Relaxed point defects in CrZr6Cl12 (R-3)

Each is one defect in a periodic cell, named by the atoms that it adds and removes. Nearby atoms may have rearranged, and its site needn't be the most stable one. Unless it was free, the lattice is the bulk crystal's, which may come from another functional.

One Cl vacancy (Cl47Cr4Zr24, net moment 1 μB), relaxed in r2SCAN+rVV10:
75
Lattice="6.726 11.6497 0 -13.4519 0 0 26.9038 15.5329 11.8329" pbc="T T T"
Cl -7.285 1.812 0.011
Cl -0.978 3.551 0.028
Cl -4.667 4.459 0.007
Cl -8.263 5.397 0.011
Cl -5.746 8.117 0.036
Cr 6.713 11.652 0.007
Cl -10.919 2.649 0.082
Zr 6.228 9.784 1.444
Zr 8.575 12.159 1.43
Zr 5.327 13 1.418
Zr -5.357 2.525 1.526
Zr -8.6 3.379 1.534
Zr -6.244 5.76 1.533
Cl 5.74 7.429 2.949
Cl 3.558 14.611 2.941
Cl 3.16 4.811 2.986
Cl -0.537 5.686 2.967
Cl -4.153 6.506 2.98
Cl 2.062 8.35 2.966
Cl -1.539 9.272 2.965
Cl 8.237 10.178 2.979
Cl 4.661 11.103 2.972
Cl 0.964 11.992 2.975
Cl 10.83 12.938 2.958
Cr 13.446 15.535 2.962
Zr 12.954 13.664 4.39
Zr 15.313 16.046 4.39
Zr 12.072 16.895 4.395
Zr 1.377 6.419 4.49
Zr -1.87 7.252 4.488
Zr 0.477 9.645 4.491
Cr 13.446 7.771 5.919
Cl 9.886 8.682 5.936
Cl 6.18 9.573 5.923
Cl 2.566 10.396 5.938
Cl 12.455 11.312 5.9
Cl 8.776 12.229 5.906
Cl 5.208 13.155 5.904
Cl 14.973 14.028 5.913
Cl 11.382 14.967 5.92
Cl 7.702 15.873 5.921
Cl 17.598 16.793 5.898
Cl 13.99 17.608 5.917
Cl 10.281 18.505 5.902
Zr 19.687 17.545 7.345
Zr 22.035 19.937 7.35
Zr 18.791 20.774 7.349
Zr 8.098 10.295 7.443
Zr 4.855 11.141 7.443
Zr 7.21 13.528 7.446
Cr 20.174 11.652 8.871
Cl 16.613 12.576 8.885
Cl 12.912 13.472 8.894
Cl 9.301 14.272 8.887
Cl 19.192 15.196 8.85
Cl 15.515 16.127 8.898
Cl 11.915 17.055 8.894
Cl 21.702 17.914 8.868
Cl 18.106 18.842 8.872
Cl 14.431 19.761 8.9
Cl 24.323 20.682 8.857
Cl 20.706 21.496 8.873
Cl 17.006 22.386 8.851
Zr 26.412 21.431 10.305
Zr 28.764 23.82 10.303
Zr 25.519 24.661 10.301
Zr 14.831 14.19 10.42
Zr 11.574 15.032 10.416
Zr 13.928 17.419 10.42
Cl 23.291 16.457 11.823
Cl 28.428 21.804 11.829
Cl 24.831 22.73 11.827
Cl 31.045 24.566 11.823
Cl 27.435 25.38 11.825
Cl 23.766 26.256 11.786
